Relaxed point defects in Cu2CdGeSeS3 (Cm)

Each is one defect in a periodic cell, named by the atoms that it adds and removes. Nearby atoms may have rearranged, and its site needn't be the most stable one. Unless it was free, the lattice is the bulk crystal's, which may come from another functional.

One interstitial H atom (Cd6Cu12Ge6HS18Se6, charge +1), loosely relaxed in r2SCAN:
49
Lattice="3.8793 -7.861 -5.3175 3.9934 -7.861 5.3078 -7.8726 -7.861 0.0097" pbc="T T T"
S -2.015 -13.537 -4.192
S 1.862 -9.622 -4.192
Cd -2.146 -15.731 -2.934
Cd 1.99 -11.76 -2.812
Ge 1.867 -7.855 -2.779
Ge -2.024 -11.815 -2.727
S 0.086 -15.48 -1.544
Se -0.159 -19.644 -1.33
Se 3.733 -15.712 -1.28
S -3.799 -11.822 -1.339
Se -0.156 -11.798 -1.273
S 4.062 -11.796 -1.349
Se -4.132 -7.867 -1.261
S 0.13 -7.87 -1.345
Se 3.721 -7.845 -1.289
Se -0.188 -3.911 -1.28
H 0.179 -16.76 -1.014
Cu 3.878 -9.935 -0.065
Cu 0.057 -6.001 -0.05
Cu 0.019 -21.709 -0.007
Cu 3.912 -17.808 -0.039
Cu -3.938 -13.653 0.004
Cu 3.957 -13.643 -0.013
Cu -3.945 -9.974 -0.038
Cu 0.015 -9.725 -0.01
Cu -3.903 -5.788 -0.019
Cu -0.026 -1.849 -0.009
Cu 0.004 -13.837 0.069
Cu -0.106 -18.073 0.445
S -1.99 -13.958 1.147
S 5.902 -13.939 1.124
S -5.925 -10.043 1.115
S -1.996 -9.638 1.099
S -1.935 -6.045 1.092
S 1.972 -17.877 1.192
S -2.09 -17.494 1.168
S 1.975 -13.565 1.153
S 1.946 -10.004 1.152
S 1.962 -5.711 1.154
Ge -1.874 -7.834 2.428
Cd -1.914 -19.676 2.546
Cd -1.858 -11.792 2.489
Ge 1.951 -11.781 2.55
Cd 2.042 -7.863 2.537
Ge 1.927 -3.93 2.543
Ge -1.999 -15.712 2.58
Cd 2.023 -15.698 2.555
S -3.753 -15.706 3.995
S 0.19 -11.796 3.964

One interstitial H atom (Cd6Cu12Ge6HS18Se6, charge -1), relaxed in r2SCAN:
49
Lattice="3.8793 -7.861 -5.3175 3.9934 -7.861 5.3078 -7.8726 -7.861 0.0097" pbc="T T T"
S -2.049 -13.557 -4.178
S 1.913 -9.655 -4.162
Cd -1.932 -15.717 -2.805
Ge -2.039 -11.792 -2.774
Ge 1.93 -7.893 -2.755
Cd 2.049 -11.805 -2.689
Se -0.406 -19.632 -1.402
S 0.14 -7.917 -1.375
S 0.143 -15.721 -1.333
Se 3.745 -15.71 -1.251
S -3.787 -11.802 -1.343
Se -0.188 -11.79 -1.283
Se 3.794 -7.898 -1.278
Se -4.095 -7.835 -1.265
Se -0.199 -3.926 -1.273
S 4.023 -11.828 -1.083
Cu -0.001 -21.611 -0.082
Cu -0.031 -17.647 -0.087
Cu 3.954 -17.804 -0.003
Cu 0.011 -13.871 0
Cu -3.876 -13.674 -0.026
Cu -3.861 -9.936 -0.024
Cu 0.02 -9.729 0.004
Cu 0.043 -6.077 -0.044
Cu -3.91 -5.767 0.019
Cu 0.033 -1.804 -0.019
Cu 3.947 -13.713 0.138
Cu 3.938 -9.925 0.1
S 1.93 -17.893 1.109
S -5.842 -9.921 1.079
S 2.014 -5.81 1.076
S -1.959 -17.481 1.189
S 5.94 -13.966 1.177
S -1.95 -13.925 1.171
S 1.922 -13.585 1.2
S 1.938 -9.999 1.204
S -1.948 -9.656 1.179
S -1.949 -6.093 1.155
H 0.09 -3.922 1.5
Ge 1.468 -3.933 2.316
Cd -1.914 -19.657 2.545
Cd 2.036 -15.769 2.513
Ge -1.974 -15.7 2.573
Cd -2.05 -11.798 2.637
Ge 1.922 -11.794 2.58
Ge -1.98 -7.863 2.558
Cd 2.03 -7.837 2.567
S -3.735 -15.672 3.982
S 0.151 -11.79 3.977

One interstitial H atom (Cd6Cu12Ge6HS18Se6, atomic moments summing to 0.7 μB), loosely relaxed in r2SCAN:
49
Lattice="3.8793 -7.861 -5.3175 3.9934 -7.861 5.3078 -7.8726 -7.861 0.0097" pbc="T T T"
S -2 -13.56 -4.207
S 1.899 -9.633 -4.164
Cd -2.127 -15.745 -2.901
Cd 2.021 -11.815 -2.851
Ge 1.876 -7.849 -2.79
Ge -2.007 -11.845 -2.738
S -0.108 -15.418 -1.376
S -3.798 -11.856 -1.371
S 0.133 -7.85 -1.372
Se -0.158 -19.643 -1.314
Se 3.795 -15.696 -1.252
Se -0.123 -11.841 -1.314
S 4.072 -11.791 -1.344
Se -4.127 -7.876 -1.259
Se 3.709 -7.848 -1.288
Se -0.186 -3.879 -1.296
H 0.101 -16.727 -0.96
Cu -3.935 -10.004 -0.062
Cu 3.883 -9.934 -0.062
Cu 0.053 -9.738 -0.114
Cu 0.052 -5.986 -0.085
Cu 0.03 -21.717 -0.005
Cu 3.95 -17.775 -0.039
Cu -3.958 -13.659 0.009
Cu 3.957 -13.642 -0.011
Cu -3.888 -5.779 -0.038
Cu 0 -1.836 0.004
Cu -0.029 -13.779 0.174
Cu -0.097 -18.077 0.471
S -1.94 -9.768 0.956
S -1.919 -6.02 1.042
S 5.919 -13.927 1.132
S -5.902 -10.048 1.116
S 1.944 -9.995 1.13
S 1.997 -17.895 1.189
S -2.088 -17.487 1.179
S -2.041 -13.932 1.209
S 1.981 -13.548 1.169
S 1.945 -5.709 1.151
Ge -1.958 -7.899 2.427
Cd -1.919 -19.669 2.538
Cd 2.015 -15.707 2.544
Ge 1.941 -11.756 2.55
Cd -1.863 -11.742 2.481
Ge 1.936 -3.934 2.549
Ge -1.999 -15.706 2.594
Cd 2.021 -7.864 2.552
S -3.755 -15.709 3.997
S 0.186 -11.771 3.964

One interstitial P atom (Cd6Cu12Ge6PS18Se6, charge -3), relaxed in r2SCAN:
49
Lattice="3.8793 -7.861 -5.3175 3.9934 -7.861 5.3078 -7.8726 -7.861 0.0097" pbc="T T T"
S -2.065 -13.486 -4.215
S 1.792 -9.659 -4.142
Cd -2.05 -15.652 -3.018
Ge 1.853 -7.819 -2.816
Cd 2.222 -11.732 -2.747
Ge -1.843 -11.845 -2.549
Cd -2.044 -8.315 -2.48
S 0.082 -15.97 -1.648
S -3.985 -11.67 -1.573
Se 0.007 -19.725 -1.369
Se 3.717 -7.751 -1.405
Se -0.12 -3.91 -1.354
S 4.295 -11.61 -1.302
S 0.148 -7.856 -1.337
Se 3.656 -15.637 -1.218
Se -4.101 -7.963 -0.95
Se 0.56 -11.927 -0.742
Cu -0.512 -14.157 -0.613
Cu -4.354 -13.468 -0.25
Cu 4.02 -13.521 -0.066
Cu -0.066 -5.982 -0.065
Cu -0.023 -21.761 -0.02
Cu 3.876 -17.798 -0.031
Cu 0.043 -17.652 -0.041
Cu -3.792 -10.106 0.043
Cu 4.056 -9.703 0.033
Cu -3.949 -5.756 -0.017
Cu 0.236 -9.654 0.095
Cu -0.052 -2.02 0.156
S -2.275 -13.542 0.501
P 2.089 -12.938 0.784
S 1.945 -17.985 1.128
S -1.866 -17.144 1.089
S -5.857 -10.061 1.133
S -1.801 -9.654 1.111
S 5.884 -13.861 1.15
S -1.975 -5.964 1.163
S 1.827 -5.685 1.198
S 2.154 -9.572 1.316
S 0.842 -14.388 1.439
Cd -1.967 -19.319 2.26
Cd -1.721 -11.971 2.292
Ge -1.952 -7.844 2.442
Ge 1.992 -11.456 2.549
Ge -5.775 -11.752 2.558
Ge -1.956 -15.238 2.693
Cd 2.112 -7.561 2.893
S 0.217 -11.736 3.941
S -3.741 -15.879 4.215

One interstitial P atom (Cd6Cu12Ge6PS18Se6, charge -1), loosely relaxed in r2SCAN:
49
Lattice="3.8793 -7.861 -5.3175 3.9934 -7.861 5.3078 -7.8726 -7.861 0.0097" pbc="T T T"
S -2.049 -13.499 -4.28
S 1.869 -9.611 -4.194
Cd -2.022 -15.623 -3.021
Cd 2.052 -11.754 -2.811
Ge 1.887 -7.821 -2.81
Ge -1.731 -11.842 -2.67
Cd -1.91 -8.34 -2.569
S 0.022 -15.905 -1.543
Se -0.115 -19.657 -1.401
S -3.732 -11.798 -1.4
S 4.19 -11.602 -1.424
Se 3.775 -7.762 -1.402
S 0.189 -7.857 -1.316
Se -0.121 -3.857 -1.311
Se 3.627 -15.61 -1.196
Se -4.222 -7.881 -1.181
Se 0.469 -11.997 -0.735
Cu -0.446 -14.273 -0.156
Cu -0.018 -21.681 -0.062
Cu -4.127 -13.582 -0.082
Cu 4.056 -13.464 -0.109
Cu -3.813 -10 -0.064
Cu 3.969 -9.766 -0.058
Cu -0.097 -5.96 -0.078
Cu -3.935 -5.712 -0.088
Cu 3.915 -17.769 -0.026
Cu -0.017 -17.655 -0.034
Cu -0.004 -1.841 0.011
Cu 0.174 -9.693 0.084
P 2.143 -12.826 0.773
S -5.846 -9.953 1.036
S 1.927 -17.991 1.069
S -1.969 -17.462 1.128
S -2.264 -13.956 1.131
S 5.906 -13.886 1.103
S -1.892 -9.601 1.08
S -2.023 -6.023 1.117
S 1.833 -5.583 1.103
S 2.111 -9.493 1.265
S 1.006 -14.262 1.656
Cd -1.785 -11.804 2.437
Cd -1.81 -19.588 2.528
Ge -5.855 -11.652 2.463
Ge 2.058 -11.367 2.51
Ge -2.014 -7.828 2.506
Ge -2.033 -15.71 2.568
Cd 1.956 -7.468 2.754
S 0.272 -11.674 3.902
S -3.768 -15.716 4.01

One interstitial P atom (Cd6Cu12Ge6PS18Se6, charge -2, atomic moments summing to 0.7 μB), loosely relaxed in r2SCAN:
49
Lattice="3.8793 -7.861 -5.3175 3.9934 -7.861 5.3078 -7.8726 -7.861 0.0097" pbc="T T T"
S -2.046 -13.491 -4.298
S 1.894 -9.724 -4.247
Cd -2.121 -15.629 -3.036
Ge 1.706 -7.783 -2.88
Cd 1.999 -11.744 -2.785
Ge -1.68 -11.849 -2.688
Cd -1.885 -8.373 -2.474
S -0.038 -15.88 -1.569
S 4.179 -11.544 -1.476
Se 3.689 -7.767 -1.458
Se -0.1 -19.577 -1.431
S -3.694 -11.813 -1.407
Se -0.071 -3.905 -1.321
Se 3.613 -15.587 -1.172
Se -4.225 -7.884 -1.189
S 0.094 -7.908 -1.104
Se 0.501 -11.995 -0.645
Cu 0.048 -21.631 -0.154
Cu -0.478 -14.25 -0.17
Cu -4.135 -13.627 -0.113
Cu 4.103 -13.388 -0.13
Cu -3.781 -10.015 -0.087
Cu 3.979 -9.718 -0.078
Cu -3.936 -5.728 -0.089
Cu 3.91 -17.779 -0.014
Cu -0.009 -17.606 -0.031
Cu -0.1 -5.948 -0.014
Cu 0.008 -1.86 -0.014
Cu 0.173 -9.745 0.197
P 2.188 -12.867 0.776
S 5.998 -13.725 0.96
S -5.831 -9.954 1.001
S 1.918 -17.98 1.091
S -1.971 -17.446 1.12
S -2.268 -13.95 1.131
S -1.917 -9.618 1.137
S 1.849 -5.592 1.118
S -2.056 -6.005 1.155
S 2.147 -9.547 1.322
S 1.056 -14.335 1.592
Cd -1.769 -11.823 2.432
Ge -5.852 -11.635 2.445
Cd -1.755 -19.589 2.489
Ge -2.043 -7.818 2.525
Ge -2.026 -15.707 2.555
Ge 2.071 -11.411 2.558
Cd 1.938 -7.486 2.774
S 0.262 -11.7 3.909
S -3.755 -15.717 4

One interstitial Mg atom (Cd6Cu12Ge6MgS18Se6, charge +2), loosely relaxed in r2SCAN:
49
Lattice="3.8793 -7.861 -5.3175 3.9934 -7.861 5.3078 -7.8726 -7.861 0.0097" pbc="T T T"
S 1.893 -9.592 -4.135
S -2.02 -13.499 -3.979
Cd -1.986 -16.186 -2.939
Ge -2.035 -11.497 -2.859
Cd 2.008 -11.75 -2.763
Ge 1.89 -7.8 -2.764
S 0.009 -15.606 -1.38
Mg -1.996 -13.821 -1.381
S -3.74 -11.792 -1.342
Se -0.212 -11.697 -1.279
S 4.078 -11.715 -1.314
S 0.175 -7.846 -1.301
Se 3.841 -7.824 -1.295
Se -0.196 -3.895 -1.252
Se -0.182 -19.59 -1.222
Se 3.689 -15.63 -1.236
Se -4.12 -7.825 -1.194
Cu 3.975 -17.725 -0.04
Cu -0.066 -17.46 -0.025
Cu 3.984 -13.562 -0.002
Cu -3.874 -9.943 0.005
Cu -0.026 -5.984 -0.023
Cu -0.059 -1.811 -0.016
Cu 0.072 -21.651 0.099
Cu 3.96 -9.909 0.074
Cu 0.011 -9.672 0.073
Cu -3.98 -5.747 0.086
Cu 0.091 -13.846 0.173
Cu -4.039 -13.683 0.217
S -5.921 -10.275 0.987
S 1.943 -17.653 1.053
S -1.978 -17.459 1.216
S -1.971 -13.871 1.248
S 5.915 -13.896 1.151
S 2.022 -13.508 1.189
S 1.964 -9.98 1.191
S -1.984 -9.564 1.185
S -1.989 -6.011 1.155
S 1.872 -5.809 1.232
Cd -1.919 -19.64 2.577
Ge -1.983 -15.722 2.648
Cd 2.042 -15.607 2.633
Cd -1.898 -11.657 2.62
Ge 1.938 -11.744 2.601
Ge -1.999 -7.764 2.553
Ge 1.955 -4.018 2.6
Cd 2.031 -7.922 2.667
S 0.185 -11.766 4.032
S -3.725 -15.64 4.068

One interstitial Mg atom (Cd6Cu12Ge6MgS18Se6), relaxed in r2SCAN:
49
Lattice="3.8793 -7.861 -5.3175 3.9934 -7.861 5.3078 -7.8726 -7.861 0.0097" pbc="T T T"
S -1.947 -13.655 -4.265
S 1.893 -9.735 -4.059
Mg -0.447 -11.775 -3.722
Ge -3.443 -11.784 -3.559
Cd -1.942 -15.665 -2.73
Ge 1.906 -7.902 -2.707
Cd 1.842 -3.969 -2.489
Cd 2.163 -11.814 -2.334
Se -0.079 -19.656 -1.388
S 0.156 -15.709 -1.319
Se 3.811 -15.614 -1.33
Se -0.162 -11.787 -1.26
Se -4.044 -7.938 -1.297
S 0.166 -7.856 -1.274
S -3.81 -11.815 -1.204
S 4.296 -11.788 -1.184
Se 3.776 -7.878 -1.245
Se -0.302 -3.917 -1.136
Cu 4.076 -17.684 -0.178
Cu -3.822 -5.869 -0.161
Cu -0.004 -21.736 -0.043
Cu -0.023 -17.592 -0.046
Cu 0.069 -13.841 -0.03
Cu -3.915 -13.677 0.05
Cu 0.051 -9.75 -0.016
Cu 3.999 -13.658 0.104
Cu -3.931 -9.972 0.071
Cu 4.004 -9.903 0.063
Cu -0.017 -6.027 0.058
Cu -0.012 -1.826 0.072
S 2.059 -17.775 1.019
S -1.932 -13.993 1.126
S -1.943 -9.569 1.116
S -1.944 -17.534 1.243
S 5.939 -13.975 1.23
S 1.995 -13.589 1.19
S -5.92 -9.974 1.205
S 2.002 -10.022 1.174
S -1.987 -5.981 1.242
S 1.952 -5.7 1.155
Cd -1.866 -11.783 2.369
Cd 2.122 -15.766 2.537
Ge -5.861 -11.783 2.546
Ge 1.974 -11.799 2.549
Cd 2.103 -7.861 2.506
Ge -1.943 -15.724 2.578
Ge -1.986 -7.838 2.564
S 0.169 -11.781 3.923
S -3.721 -15.753 3.988

One interstitial Mg atom (Cd6Cu12Ge6MgS18Se6, charge +1, atomic moments summing to 0.7 μB), relaxed in r2SCAN:
49
Lattice="3.8793 -7.861 -5.3175 3.9934 -7.861 5.3078 -7.8726 -7.861 0.0097" pbc="T T T"
S 1.889 -9.605 -4.121
S -2.016 -13.603 -4
Cd -2.013 -16.064 -3.109
Ge -2.105 -11.385 -2.944
Cd -5.871 -11.798 -2.679
Cd 1.967 -11.765 -2.727
Ge 1.904 -7.813 -2.74
S -0.029 -15.583 -1.42
Mg -2.003 -13.737 -1.436
Se 3.721 -15.582 -1.284
Se -0.206 -11.721 -1.253
S 4.067 -11.719 -1.301
S 0.184 -7.852 -1.278
Se 3.858 -7.843 -1.298
Se -0.188 -19.595 -1.196
S -3.799 -11.878 -1.222
Se -4.096 -7.869 -1.19
Se -0.199 -3.902 -1.243
Cu 4.005 -17.689 -0.092
Cu -0.078 -17.423 -0.052
Cu 3.975 -13.555 0.022
Cu -3.856 -9.984 0.033
Cu -0.013 -5.985 -0.004
Cu -0.054 -1.827 0.014
Cu 0.063 -21.675 0.108
Cu 3.967 -9.909 0.08
Cu 0 -9.698 0.072
Cu -3.972 -5.768 0.074
Cu 0.08 -13.831 0.153
Cu -4.036 -13.71 0.231
S 1.97 -17.445 0.902
S -5.922 -10.29 1.018
S -1.968 -17.488 1.224
S 5.91 -13.905 1.169
S 2.013 -13.505 1.203
S 1.966 -9.984 1.196
S -1.977 -9.571 1.214
S -1.988 -6.01 1.154
S -1.964 -13.903 1.264
S 1.871 -5.812 1.267
Cd 2.067 -15.604 2.63
Cd -1.907 -11.686 2.631
Ge 1.939 -11.746 2.605
Ge -2.018 -7.755 2.566
Ge 1.95 -4.016 2.628
Ge -1.963 -15.746 2.654
Cd 2.056 -7.931 2.652
S 0.189 -11.767 4.042
S -3.715 -15.671 4.067

One interstitial B atom (BCd6Cu12Ge6S18Se6, charge +3), relaxed in r2SCAN:
49
Lattice="3.8793 -7.861 -5.3175 3.9934 -7.861 5.3078 -7.8726 -7.861 0.0097" pbc="T T T"
S -2.074 -13.531 -4.156
S 1.883 -9.509 -4.194
Cd 1.691 -11.668 -2.915
Cd -1.974 -15.662 -2.778
Ge -2.101 -11.771 -2.749
Cd -1.916 -7.92 -2.671
Ge 1.849 -7.794 -2.693
Se 3.849 -15.45 -1.68
S 4.007 -12.214 -1.726
S 0.111 -15.718 -1.315
S -3.848 -11.806 -1.321
Se 3.752 -7.958 -1.269
Se -0.201 -19.592 -1.214
Se -0.267 -11.781 -1.235
Se -4.11 -7.812 -1.249
S 0.147 -7.761 -1.214
Se -0.217 -3.934 -1.182
Cu -3.469 -13.763 -0.355
Cu -3.957 -9.916 -0.06
Cu -0.091 -9.678 -0.061
Cu -4.057 -5.696 -0.088
Cu -0.018 -1.799 -0.054
Cu -0.018 -21.664 0.038
Cu 0.026 -17.549 0.004
Cu -0.006 -13.869 -0.01
Cu 3.978 -18.087 0.234
Cu 3.926 -13.727 0.181
Cu -0.063 -5.934 0.347
Cu 3.872 -9.624 0.425
S 1.88 -10.297 1.003
S -5.923 -9.925 1.07
S -2.039 -9.647 1.115
S -2.151 -6.049 1.112
S 1.959 -17.846 1.161
S -1.942 -17.488 1.207
S -1.934 -13.912 1.212
S 5.903 -13.898 1.184
S 1.926 -13.709 1.158
S 1.89 -5.828 1.447
Cd -1.954 -11.757 2.542
Ge -5.78 -11.576 2.516
Ge -2.166 -7.867 2.45
Ge -1.938 -15.696 2.584
Ge 1.959 -11.958 2.573
Cd 5.9 -11.774 2.586
Cd 2.319 -8.485 2.616
B 0.465 -5.903 2.611
S 0.159 -11.735 3.92
S -3.688 -15.63 4.028

One interstitial B atom (BCd6Cu12Ge6S18Se6, charge +1), loosely relaxed in r2SCAN:
49
Lattice="3.8793 -7.861 -5.3175 3.9934 -7.861 5.3078 -7.8726 -7.861 0.0097" pbc="T T T"
S -2.138 -13.653 -4.189
S 1.996 -9.588 -4.204
Cd 1.945 -11.792 -2.972
Ge -2.095 -11.864 -2.86
Cd -1.876 -15.808 -2.831
Ge 1.974 -7.873 -2.738
Cd -1.836 -8.266 -2.586
Se -0.451 -19.629 -1.406
S -3.777 -11.759 -1.396
Se -0.21 -11.793 -1.429
Se -4.051 -7.703 -1.401
Se 3.809 -15.825 -1.316
S 0.186 -15.71 -1.32
S 0.233 -7.879 -1.293
Se 3.848 -7.902 -1.297
Se -0.219 -3.921 -1.136
S 3.466 -11.895 -0.889
Cu -0.063 -21.665 -0.157
Cu -3.72 -9.816 -0.238
Cu -0.036 -17.642 -0.127
Cu 0.001 -13.804 -0.071
Cu -3.802 -13.646 -0.138
Cu -0.034 -9.782 -0.07
Cu 4.093 -13.897 0.018
Cu 4.057 -9.857 -0.003
Cu 0.077 -6.043 0.045
Cu 0.132 -1.788 -0.013
Cu 3.995 -17.799 0.139
Cu -3.976 -5.815 0.125
B 2.339 -11.904 0.478
S -5.681 -9.859 0.885
S 2.095 -5.588 0.917
S 1.905 -17.939 1.065
S -1.938 -13.881 1.106
S -1.944 -6.137 1.109
S -1.932 -17.505 1.171
S 5.952 -13.924 1.217
S 1.855 -10.292 1.242
S -1.934 -9.667 1.16
S 1.826 -13.461 1.328
Ge 1.561 -3.725 2.284
Ge -1.961 -15.668 2.476
Ge -1.973 -7.88 2.546
Cd -1.948 -19.619 2.592
Cd -2.147 -11.795 2.576
Cd 2.071 -7.22 2.723
Ge 1.76 -11.814 3.003
S -3.709 -15.713 3.907
S -0.065 -11.79 4.172

One interstitial B atom (BCd6Cu12Ge6S18Se6, charge -1), loosely relaxed in r2SCAN:
49
Lattice="3.8793 -7.861 -5.3175 3.9934 -7.861 5.3078 -7.8726 -7.861 0.0097" pbc="T T T"
S -1.856 -13.715 -4.194
S 1.879 -9.598 -4.243
Cd 2.358 -11.765 -3.006
Ge 1.885 -7.883 -2.771
Ge -1.736 -11.983 -2.747
Cd -1.908 -15.678 -2.594
Ge 5.895 -11.892 -2.592
Se 0.27 -11.655 -1.488
S 0.231 -15.745 -1.253
S 0.141 -7.869 -1.345
Se 3.703 -7.916 -1.251
Se -0.183 -3.993 -1.285
Se -0.056 -19.75 -1.204
Se 3.772 -15.773 -1.226
S 4.126 -11.864 -1.209
Se -4.063 -8.025 -1.242
B -2.922 -12.287 -1.111
S -4.532 -11.567 -0.999
Cu 0.079 -13.704 -0.245
Cu -4.359 -13.68 -0.132
Cu -3.822 -5.936 -0.127
Cu 3.911 -17.915 -0.034
Cu 0.034 -9.728 -0.009
Cu 0.031 -6.051 0.016
Cu 0.114 -21.847 0.059
Cu 0.063 -17.65 0.05
Cu 3.916 -13.733 0.085
Cu 3.962 -9.982 0.095
Cu 0.077 -2.015 0.1
S -2.127 -13.155 0.313
Cu -4.049 -9.772 0.365
S -1.939 -17.36 1.113
S 5.949 -13.962 1.148
S 2.005 -18.031 1.201
S 1.899 -13.653 1.187
S 1.963 -10.053 1.218
S -1.941 -9.609 1.184
S -1.941 -6.113 1.152
S 1.849 -5.857 1.38
S -6.005 -10.033 1.476
Cd 5.817 -11.683 2.251
Ge -1.945 -15.401 2.535
Cd -1.89 -11.826 2.467
Cd 2.019 -15.854 2.554
Ge 1.934 -11.869 2.57
Ge -1.93 -7.848 2.587
Cd 2.174 -8.015 2.775
S 0.166 -11.894 3.961
S -3.619 -15.878 4.13

One interstitial B atom (BCd6Cu12Ge6S18Se6, atomic moments summing to 0.7 μB), loosely relaxed in r2SCAN:
49
Lattice="3.8793 -7.861 -5.3175 3.9934 -7.861 5.3078 -7.8726 -7.861 0.0097" pbc="T T T"
Cu -0.091 -13.095 -4.592
Cu -0.084 -10.537 -4.578
S -2.324 -13.629 -4.316
S 1.954 -9.566 -4.228
Cd 2.393 -11.812 -3.048
Cd -2.045 -15.711 -2.888
Ge -2.331 -11.788 -2.949
B -0.338 -11.816 -2.83
Ge 1.902 -7.846 -2.769
S 0.065 -15.64 -1.477
S 0.141 -7.943 -1.371
Se -0.123 -19.643 -1.342
S -3.87 -11.794 -1.308
S 4.205 -11.826 -1.338
Se 3.749 -7.887 -1.283
Se 3.664 -15.835 -1.207
Se -4.184 -7.736 -1.203
Se -0.179 -3.974 -1.238
Se 0.504 -11.835 -1.131
Cu -0.214 -21.818 -0.212
Cu -0.163 -17.478 -0.212
Cu 3.907 -13.709 -0.082
Cu -3.901 -9.864 -0.106
Cu 0.092 -6.083 -0.069
Cu 0.075 -1.885 -0.051
Cu -3.899 -13.68 -0.03
Cu 3.92 -9.986 -0.017
Cu 0.111 -13.966 0.079
Cu 0.081 -9.731 0.064
S 1.695 -17.778 1.035
S -2.001 -17.497 1.129
S -1.931 -13.954 1.101
S 5.843 -13.927 1.137
S -5.875 -10.038 1.116
S -1.957 -9.688 1.11
S -1.912 -6.185 1.076
S 1.993 -5.752 1.145
S 2.016 -10.026 1.246
S 2.025 -13.627 1.259
Cd -1.946 -19.632 2.519
Ge -1.961 -15.725 2.538
Ge -5.836 -11.807 2.517
Cd -1.824 -11.826 2.506
Ge -1.97 -7.906 2.544
Cd 1.95 -15.798 2.622
Ge 1.948 -11.823 2.624
Cd 1.899 -7.861 2.599
S -3.78 -15.805 3.868
S 0.192 -11.802 4.027

One interstitial B atom (BCd6Cu12Ge6S18Se6, charge +2, atomic moments summing to 0.7 μB), loosely relaxed in r2SCAN:
49
Lattice="3.8793 -7.861 -5.3175 3.9934 -7.861 5.3078 -7.8726 -7.861 0.0097" pbc="T T T"
S -2.119 -13.5 -4.163
S 1.906 -9.536 -4.169
Cd 1.785 -11.703 -2.862
Ge -2.104 -11.749 -2.756
Cd -1.97 -15.564 -2.709
Cd -1.959 -7.921 -2.689
Ge 1.846 -7.804 -2.698
S 4.086 -12.271 -1.765
Se 3.828 -15.486 -1.615
S 0.125 -15.697 -1.283
S -3.84 -11.752 -1.302
Se -0.259 -11.783 -1.26
Se -4.13 -7.769 -1.262
S 0.111 -7.818 -1.261
Se -0.197 -19.555 -1.181
Se 3.728 -7.935 -1.239
Se -0.214 -3.958 -1.141
Cu -3.494 -13.726 -0.354
Cu -4.086 -5.666 -0.07
Cu -0.006 -1.795 -0.056
Cu -0.062 -21.661 -0.026
Cu 0.012 -17.525 0.024
Cu 0.007 -13.838 0.006
Cu -3.965 -9.864 -0.04
Cu -0.087 -9.705 -0.044
Cu 3.999 -18.08 0.246
Cu 3.946 -13.652 0.185
Cu -0.107 -6.075 0.32
Cu 3.885 -9.648 0.41
S 1.899 -10.356 0.976
S -5.928 -9.702 1.084
S -2.033 -9.649 1.135
S -2.184 -6.068 1.121
S 1.968 -17.833 1.153
S -1.943 -17.483 1.229
S -1.939 -13.894 1.203
S 5.907 -13.895 1.203
S 1.944 -13.709 1.174
S 1.84 -6.121 1.378
Ge -5.664 -11.579 2.331
Cd 2.288 -8.458 2.489
Ge -2.155 -7.866 2.477
Ge -1.969 -15.677 2.588
Ge 1.976 -11.962 2.594
Cd -1.977 -11.755 2.596
Cd 5.897 -11.777 2.616
B 0.523 -5.982 2.625
S 0.171 -11.719 3.927
S -3.739 -15.644 3.991

One interstitial Ni atom (Cd6Cu12Ge6NiS18Se6, charge +2, atomic moments summing to 1.9 μB), loosely relaxed in r2SCAN:
49
Lattice="3.8793 -7.861 -5.3175 3.9934 -7.861 5.3078 -7.8726 -7.861 0.0097" pbc="T T T"
S 1.881 -9.49 -4.273
S -2.025 -13.593 -4.171
Cd 1.997 -11.539 -2.924
Cd -2 -15.726 -2.785
Ge -2.034 -11.841 -2.762
Ge 1.892 -7.825 -2.724
S 4.03 -11.774 -1.352
Se -0.195 -19.64 -1.271
S 0.141 -15.786 -1.342
Se 3.68 -15.667 -1.268
S -3.752 -11.817 -1.306
Se -0.11 -11.822 -1.292
S 0.118 -7.864 -1.322
Se 3.746 -7.883 -1.255
Se -4.104 -7.834 -1.267
Ni 2.009 -13.746 -1.225
Se -0.206 -3.952 -1.235
Cu 0.028 -21.713 -0.028
Cu 3.904 -17.815 -0.017
Cu -0.017 -17.61 0.033
Cu -0.127 -13.941 -0.008
Cu -3.969 -13.673 -0.007
Cu 3.928 -9.951 0.028
Cu -3.964 -9.936 -0.043
Cu 0.027 -9.736 -0.007
Cu -0.052 -6.036 0.041
Cu 0.036 -1.862 -0.024
Cu 4.103 -13.513 0.119
Cu -3.902 -5.784 0.055
S 1.95 -13.576 1.145
S -1.988 -9.747 1.07
S 1.931 -5.706 1.142
S 1.954 -17.917 1.158
S -1.986 -17.509 1.18
S -2.028 -13.967 1.168
S 5.981 -13.887 1.216
S -5.913 -10.015 1.158
S 1.954 -9.97 1.183
S -1.985 -6.09 1.274
Cd 2.04 -15.78 2.533
Ge -2.012 -8.023 2.482
Ge 1.964 -3.937 2.537
Cd -1.891 -19.605 2.629
Ge -1.988 -15.734 2.581
Cd -1.899 -11.839 2.557
Ge 1.952 -11.733 2.58
Cd 2.049 -7.809 2.561
S -3.737 -15.713 3.997
S 0.189 -11.802 3.992
